Relaxed structures: P63/m Nb3S4(11-20) on P4/nmm BaHI(001)

2 cells of Nb3S4(11-20) on 5 of BaHI(001), with [0001] along [110]; the film is strained by +0.4% and −1.5% in the plane and +0.8% along its normal. The learned potential PET-MAD placed the film on the substrate, for up to three pairs of terminations. DFT then relaxed up to 6 Å on each side of the interface, with the rest of the substrate held and the rest of the film rigid, and the same atoms of each slab alone.

The interface (30 Ba, 30 H, 30 I, 36 Nb and 48 S atoms), relaxed in r2SCAN+rVV10:
174
Lattice="4.7147 4.7147 0 -14.144 9.4294 0 0 0 50.4" pbc="T T F"
I -7.072 4.715 6.633
I -2.358 4.715 6.633
I 2.357 4.715 6.633
I -11.787 9.429 6.633
I -7.072 9.429 6.633
Ba 0 2.358 8.044
Ba -9.43 7.073 8.044
Ba -4.715 7.073 8.044
Ba 0 7.073 8.044
Ba -9.43 11.787 8.044
H 0 -0.001 9.343
H -2.364 2.355 9.344
H 2.351 2.355 9.344
H -4.715 4.714 9.343
H 0 4.714 9.343
H -7.078 7.069 9.344
H -2.364 7.069 9.344
H -9.429 9.429 9.343
H -4.715 9.429 9.343
H -7.078 11.784 9.344
Ba -2.362 4.716 10.668
Ba 2.352 4.716 10.668
Ba -11.792 9.431 10.668
Ba -7.077 9.431 10.668
Ba -2.362 9.431 10.668
I 0 2.357 11.938
I -9.429 7.072 11.938
I -4.715 7.072 11.938
I 0 7.072 11.938
I -9.429 11.787 11.938
I -7.072 4.715 14.38
I -2.357 4.715 14.38
I 2.357 4.715 14.38
I -11.787 9.429 14.38
I -7.072 9.429 14.38
Ba 0 2.357 15.676
Ba -9.429 7.072 15.676
Ba -4.715 7.072 15.676
Ba 0 7.072 15.676
Ba -9.429 11.787 15.676
H 0 0 17.009
H -2.357 2.357 17.009
H 2.357 2.357 17.009
H -4.715 4.715 17.009
H 0 4.715 17.009
H -7.072 7.072 17.009
H -2.357 7.072 17.009
H -9.429 9.429 17.009
H -4.715 9.429 17.009
H -7.072 11.787 17.009
Ba -7.072 4.715 18.34
Ba -2.357 4.715 18.34
Ba 2.357 4.715 18.34
Ba -11.787 9.429 18.34
Ba -7.072 9.429 18.34
I 0 2.357 19.637
I -9.429 7.072 19.637
I -4.715 7.072 19.637
I 0 7.072 19.637
I -9.429 11.787 19.637
I -7.072 4.715 22.079
I -2.357 4.715 22.079
I 2.357 4.715 22.079
I -11.787 9.429 22.079
I -7.072 9.429 22.079
Ba -9.439 7.062 23.342
Ba -4.716 7.061 23.314
Ba -0.006 2.372 23.405
Ba 0.009 7.06 23.387
Ba -9.446 11.811 23.393
H -4.777 4.703 24.594
H -7.096 7.008 24.587
H -2.356 7.125 24.594
H -4.68 9.42 24.578
H -2.34 2.327 24.732
H 0.033 4.701 24.734
H -9.471 9.427 24.673
H -7.081 11.822 24.662
H -0.014 0.049 24.875
H 2.331 2.39 24.877
Ba -6.978 9.298 25.821
Ba -2.485 4.836 25.878
Ba -2.367 9.414 25.982
Ba -11.763 9.43 26.117
Ba 2.324 4.777 26.255
I -4.746 7.072 27.165
I -9.086 11.472 27.213
I -9.444 6.952 27.304
I -0.071 7.145 27.386
I -0.511 2.909 27.653
S 4.592 4.677 29.19
S -11.804 11.609 29.321
Nb -9.293 11.835 30.134
S -9.52 9.295 30.247
Nb -12.041 9.194 30.29
S -6.398 6.179 30.373
S -3.868 8.4 30.437
Nb 0.1 2.111 30.611
Nb 2.472 4.428 30.661
S -7.11 11.64 30.976
S -2.306 2.117 31.158
S 0.093 4.489 31.195
Nb -7.958 7.74 31.42
Nb -5.426 9.948 31.399
Nb -5.209 7.317 32.179
Nb -2.81 9.728 32.205
S -3.285 5.425 32.337
S -0.917 7.806 32.339
S -12.804 10.213 32.288
S -10.363 12.554 32.26
Nb -1.041 0.798 32.894
Nb 1.394 3.178 32.893
S -9.187 6.639 33.133
S -6.836 8.973 33.121
Nb -3.438 3.23 33.43
Nb -1.081 5.602 33.431
S -0.926 3.097 34.094
S 1.407 5.451 34.108
S -6.063 5.871 34.131
S -3.699 8.211 34.119
Nb -3.556 5.704 34.804
Nb -1.199 8.063 34.805
S 2.144 2.389 35.237
S 4.501 4.746 35.237
Nb -8.298 5.754 35.398
Nb -5.941 8.111 35.398
S -3.721 3.504 35.898
S -1.364 5.861 35.898
Nb -1.875 1.671 36.073
Nb 0.483 4.028 36.073
S -8.293 8.118 36.088
S -5.936 10.476 36.088
Nb 0.78 1.401 37.024
Nb 3.138 3.759 37.024
S -4.592 6.744 37
S -2.235 9.101 37
S -11.516 8.996 37.203
S -9.159 11.353 37.203
Nb -6.945 6.75 37.695
Nb -4.588 9.108 37.695
S -0.88 3.038 37.86
S 1.478 5.395 37.86
Nb -9.321 9.147 38.319
Nb -6.964 11.505 38.319
S 2.179 2.353 39.013
S 4.536 4.711 39.013
S -9.176 6.63 38.995
S -6.819 8.987 38.995
Nb -11.807 9.272 39.684
Nb -9.449 11.629 39.684
S -5.994 5.807 39.942
S -3.636 8.165 39.942
Nb -0.155 2.327 40.178
Nb 2.202 4.684 40.178
S -2.595 2.408 40.704
S -0.238 4.766 40.704
S -9.598 9.418 40.782
S -7.24 11.775 40.782
Nb -7.619 7.432 40.914
Nb -5.261 9.789 40.914
Nb -4.884 7.056 41.676
Nb -2.527 9.414 41.676
S -13.051 10.509 41.947
S -10.694 12.866 41.947
Nb -1.338 1.153 42.401
Nb 1.019 3.51 42.401
S -8.777 6.23 42.701
S -6.42 8.588 42.701
Nb -3.475 3.293 42.765
Nb -1.118 5.651 42.765
S -3.526 5.701 43.216
S -1.169 8.058 43.216
S -1.227 3.398 43.816
S 1.13 5.755 43.816

The strained slab of P63/m Nb3S4(11-20) alone (36 Nb and 48 S atoms), relaxed in r2SCAN+rVV10:
84
Lattice="4.7147 4.7147 0 -14.144 9.4294 0 0 0 28" pbc="T T F"
S -11.738 11.532 6.688
S -9.381 13.889 6.688
S -9.4 9.196 7.463
S -7.043 11.553 7.463
Nb -11.834 9.271 7.74
Nb -9.477 11.629 7.74
S -6.375 6.167 7.859
S -4.017 8.524 7.859
Nb 0.175 1.972 8.14
Nb 2.532 4.329 8.14
S -2.242 2.031 8.584
S 0.115 4.388 8.584
Nb -7.921 7.716 8.83
Nb -5.564 10.074 8.83
Nb -5.236 7.384 9.652
Nb -2.879 9.741 9.652
S -3.306 5.449 9.786
S -0.949 7.807 9.786
S -12.694 10.128 9.816
S -10.336 12.485 9.816
Nb -0.976 0.767 10.356
Nb 1.382 3.125 10.356
S -9.238 6.676 10.566
S -6.881 9.034 10.566
Nb -3.459 3.243 10.88
Nb -1.102 5.601 10.88
S -0.95 3.095 11.537
S 1.407 5.452 11.537
S -6.091 5.882 11.571
S -3.734 8.239 11.571
Nb -3.58 5.716 12.247
Nb -1.223 8.074 12.247
S 2.115 2.405 12.688
S 4.473 4.762 12.688
Nb -8.326 5.77 12.85
Nb -5.969 8.127 12.85
S -3.749 3.519 13.349
S -1.392 5.877 13.349
Nb -1.903 1.686 13.524
Nb 0.455 4.044 13.524
S -8.322 8.134 13.54
S -5.964 10.491 13.54
Nb 0.752 1.417 14.476
Nb 3.109 3.774 14.476
S -4.62 6.759 14.452
S -2.263 9.117 14.452
S -11.544 9.011 14.654
S -9.187 11.369 14.654
Nb -6.973 6.766 15.146
Nb -4.616 9.123 15.146
S -0.908 3.054 15.311
S 1.45 5.411 15.311
Nb -9.349 9.163 15.771
Nb -6.992 11.52 15.771
S -9.205 6.645 16.447
S -6.847 9.003 16.447
S 2.151 2.369 16.465
S 4.508 4.726 16.465
Nb -11.835 9.287 17.136
Nb -9.477 11.645 17.136
S -6.022 5.823 17.393
S -3.664 8.18 17.393
Nb -0.183 2.342 17.629
Nb 2.174 4.7 17.629
S -2.623 2.424 18.155
S -0.266 4.781 18.155
S -9.626 9.434 18.233
S -7.268 11.791 18.233
Nb -7.647 7.447 18.366
Nb -5.289 9.805 18.366
Nb -4.912 7.072 19.128
Nb -2.555 9.429 19.128
S 1.065 1.095 19.399
S 3.422 3.452 19.399
Nb -1.367 1.169 19.853
Nb 0.991 3.526 19.853
Nb -3.503 3.309 20.217
Nb -1.146 5.666 20.217
S -8.805 6.246 20.152
S -6.448 8.603 20.152
S -3.554 5.717 20.668
S -1.197 8.074 20.668
S -1.256 3.413 21.268
S 1.102 5.771 21.268
